Relaxed surfaces of InGa3N4 (Cm)

Miller indices refer to the conventional cell with roughly a = 12.2 Å, b = 3.3 Å, c = 5.7 Å, beta = 117.8°. A slab's termination, or an adsorbate's site, needn't be the most stable one. Unless it was free, the lattice is the bulk crystal's, which may come from another functional.

A (010) slab with H added as an adsorbate (15 Ga, 1 H, 5 In and 20 N atoms, net moment 0.7 μB), relaxed in RPBE with the first 24 atoms held:
41
Lattice="5.7886 0 0 0.0514 10.8693 0 0 0 20.9991" pbc="T T F"
N 1.919 4.648 5.746
In 0.11 0.08 5.908
N 5.748 2.148 5.93
N 2.081 10.095 5.903
N 0.119 7.397 6.044
Ga 1.698 2.84 6.204
Ga 0.298 5.526 6.169
Ga 1.787 8.279 6.243
In 2.971 5.391 7.478
N 4.766 10.082 7.494
Ga 2.945 10.819 7.528
N 2.899 2.012 7.576
Ga 4.821 2.704 7.56
N 4.994 4.707 7.586
N 2.975 7.546 7.612
Ga 4.873 8.105 7.565
N 5.758 2.129 9.25
Ga 1.908 2.671 9.25
N 1.909 4.652 9.25
Ga 0.089 5.41 9.25
N 0.067 7.472 9.25
Ga 1.999 8.16 9.25
N 2.103 10.167 9.25
In 5.819 10.826 9.25
N 2.896 2.003 10.917
Ga 4.796 2.709 10.865
N 4.987 4.695 10.928
N 2.981 7.557 10.893
Ga 4.878 8.138 10.921
In 2.969 5.416 11.016
N 4.773 10.111 11.012
Ga 2.929 10.786 10.981
Ga 1.759 2.837 12.254
Ga 0.306 5.547 12.318
Ga 1.804 8.312 12.265
N 0.134 7.407 12.442
N 5.787 2.071 12.501
N 2.03 10.133 12.584
N 1.91 4.628 12.762
In 5.759 10.714 12.914
H 5.38 2.566 13.304

A (010) slab with H added as an adsorbate (15 Ga, 1 H, 5 In and 20 N atoms, net moment 0.7 μB), relaxed in RPBE with the first 24 atoms held:
41
Lattice="5.7886 0 0 0.0514 10.8693 0 0 0 20.9991" pbc="T T F"
N 1.919 4.648 5.746
In 0.11 0.08 5.908
N 5.748 2.148 5.93
N 2.081 10.095 5.903
N 0.119 7.397 6.044
Ga 1.698 2.84 6.204
Ga 0.298 5.526 6.169
Ga 1.787 8.279 6.243
In 2.971 5.391 7.478
N 4.766 10.082 7.494
Ga 2.945 10.819 7.528
N 2.899 2.012 7.576
Ga 4.821 2.704 7.56
N 4.994 4.707 7.586
N 2.975 7.546 7.612
Ga 4.873 8.105 7.565
N 5.758 2.129 9.25
Ga 1.908 2.671 9.25
N 1.909 4.652 9.25
Ga 0.089 5.41 9.25
N 0.067 7.472 9.25
Ga 1.999 8.16 9.25
N 2.103 10.167 9.25
In 5.819 10.826 9.25
N 2.918 2.015 10.911
N 5.017 4.681 10.928
In 3.01 5.417 10.933
N 2.973 7.553 10.911
Ga 4.873 8.156 10.928
Ga 4.848 2.653 10.952
N 4.773 10.109 11.01
Ga 2.935 10.793 10.971
Ga 1.693 2.648 12.271
Ga 0.243 5.564 12.301
Ga 1.788 8.343 12.272
N 0.131 7.406 12.467
N 5.737 2.128 12.594
N 2.015 10.154 12.57
N 1.887 4.584 12.683
In 5.758 10.85 12.884
H 2.328 4.835 13.573

A (010) slab (15 Ga, 5 In and 20 N atoms), relaxed in RPBE with the first 24 atoms held:
40
Lattice="5.7886 0 0 0.0514 10.8693 0 0 0 20.9991" pbc="T T F"
N 1.919 4.648 5.746
In 0.11 0.08 5.908
N 5.748 2.148 5.93
N 2.081 10.095 5.903
N 0.119 7.397 6.044
Ga 1.698 2.84 6.204
Ga 0.298 5.526 6.169
Ga 1.787 8.279 6.243
In 2.971 5.391 7.478
N 4.766 10.082 7.494
Ga 2.945 10.819 7.528
N 2.899 2.012 7.576
Ga 4.821 2.704 7.56
N 4.994 4.707 7.586
N 2.975 7.546 7.612
Ga 4.873 8.105 7.565
N 5.758 2.129 9.25
Ga 1.908 2.671 9.25
N 1.909 4.652 9.25
Ga 0.089 5.41 9.25
N 0.067 7.472 9.25
Ga 1.999 8.16 9.25
N 2.103 10.167 9.25
In 5.819 10.826 9.25
N 2.899 2.012 10.924
Ga 4.821 2.703 10.94
N 4.995 4.706 10.914
N 2.975 7.545 10.887
Ga 4.872 8.105 10.933
In 2.972 5.39 11.021
N 4.765 10.081 11.004
Ga 2.945 10.819 10.972
Ga 1.697 2.839 12.295
Ga 0.299 5.527 12.33
Ga 1.788 8.279 12.255
N 0.119 7.398 12.456
In 0.109 0.077 12.591
N 5.749 2.146 12.568
N 2.082 10.095 12.597
N 1.918 4.647 12.753

A (71-1) slab (21 Ga, 7 In and 28 N atoms), relaxed in r2SCAN with the first 24 atoms held:
56
Lattice="6.5529 0 0 -1.5835 10.0426 0 0 0 23.7978" pbc="T T F"
N 3.247 8.429 10.219
N 0.159 8.583 10.178
N 3.308 3.979 10.29
Ga 1.693 5.099 10.302
N 0.06 3.919 10.416
Ga 4.96 5.048 10.374
Ga 1.677 0.447 10.611
In 4.925 0.445 10.585
N 3.202 0.785 11.724
N 0.115 0.939 11.683
N 1.68 6.378 11.794
Ga 0.065 7.498 11.806
N 4.985 6.318 11.92
Ga 3.332 7.447 11.878
Ga 0.049 2.846 12.115
In 3.297 2.844 12.089
N 1.574 3.184 13.228
N 5.04 3.338 13.187
N 0.052 8.777 13.298
Ga 4.99 9.897 13.311
N 3.357 8.717 13.424
Ga 1.704 9.845 13.382
In 1.669 5.243 13.593
Ga 4.974 5.245 13.619
In 0.106 5.94 6.877
N 5.007 9.374 7.365
N 1.117 3.842 7.515
N 2.345 3.809 7.526
Ga 4.962 0.149 7.582
N 1.762 9.309 7.588
Ga 1.69 0.068 7.693
Ga 3.217 5.632 7.873
N 4.942 5.87 8.539
N 4.978 1.764 8.672
N 1.648 6.245 8.683
Ga 3.264 2.612 8.893
Ga 0.132 2.668 8.92
N 1.688 1.501 9.003
In 4.988 7.967 9.023
Ga 1.71 8.093 9.132
N -0.066 5.623 14.728
N 3.428 5.766 14.71
N 0.017 1.11 14.845
N 3.312 1.127 14.858
Ga 1.643 2.194 14.881
Ga 4.969 2.193 14.855
Ga 3.367 7.722 15.218
In -0.005 7.654 15.265
Ga 0.009 4.293 16.093
Ga 3.348 4.373 16.058
N 1.815 8.23 16.155
N 4.935 3.43 16.346
N 1.694 3.536 16.279
N 4.81 8.094 16.346
Ga 1.419 9.993 16.39
In -1.203 10.039 16.74

A (201) slab (24 Ga, 8 In and 32 N atoms), relaxed in r2SCAN with the first 32 atoms held:
64
Lattice="6.5323 0 0 1.6331 10.0304 0 0 0 25.2169" pbc="T T F"
In 3.266 4.808 10.192
In 6.532 4.808 10.192
Ga 3.266 0.226 10.412
Ga 6.532 0.226 10.412
N 1.633 1.383 10.389
N 4.899 1.383 10.389
N 3.266 6.866 10.696
N 6.532 6.866 10.696
Ga 1.633 7.252 11.702
Ga 4.899 7.252 11.702
Ga 1.633 2.594 12.004
Ga 4.899 2.594 12.004
N 3.266 3.687 12
N 6.532 3.687 12
N 1.633 9.148 11.992
N 4.899 9.148 11.992
In 3.266 9.619 13.213
In 6.532 9.619 13.213
Ga 3.266 5.037 13.434
Ga 6.532 5.037 13.434
N 1.633 6.193 13.411
N 4.899 6.193 13.411
N 1.633 1.646 13.717
N 4.899 1.646 13.717
Ga 3.266 2.032 14.724
Ga 6.532 2.032 14.724
N 3.266 3.929 15.013
N 6.532 3.929 15.013
Ga 1.633 7.405 15.025
Ga 4.899 7.405 15.025
N 3.266 8.498 15.022
N 6.532 8.498 15.022
In 0.258 0.026 7.087
In 3.009 0.026 7.088
N 3.268 6.587 7.532
N 6.53 6.611 7.509
N 3.289 1.968 7.695
N 6.509 1.968 7.692
Ga 1.63 5.723 7.683
Ga 4.902 5.712 7.692
Ga 1.632 2.396 8.569
Ga 4.9 2.37 8.584
N 1.631 4.292 8.946
N 4.901 4.289 8.958
Ga 3.266 7.858 8.992
Ga 6.532 7.882 8.983
N 1.631 8.932 8.95
N 4.901 8.931 8.952
N 3.266 0.975 16.311
In 4.898 4.309 16.313
In 1.634 4.434 16.325
N 6.535 0.781 16.468
Ga 3.363 9.85 16.499
Ga 6.437 9.852 16.504
N 4.9 6.364 16.727
N 1.633 6.609 16.912
Ga 3.378 7.233 17.501
Ga 6.421 7.233 17.501
Ga 3.258 2.238 17.777
Ga 6.539 2.205 17.784
N 4.905 3.034 18.05
N 1.625 3.079 18.003
N 4.139 8.863 18.066
N 5.661 8.863 18.069
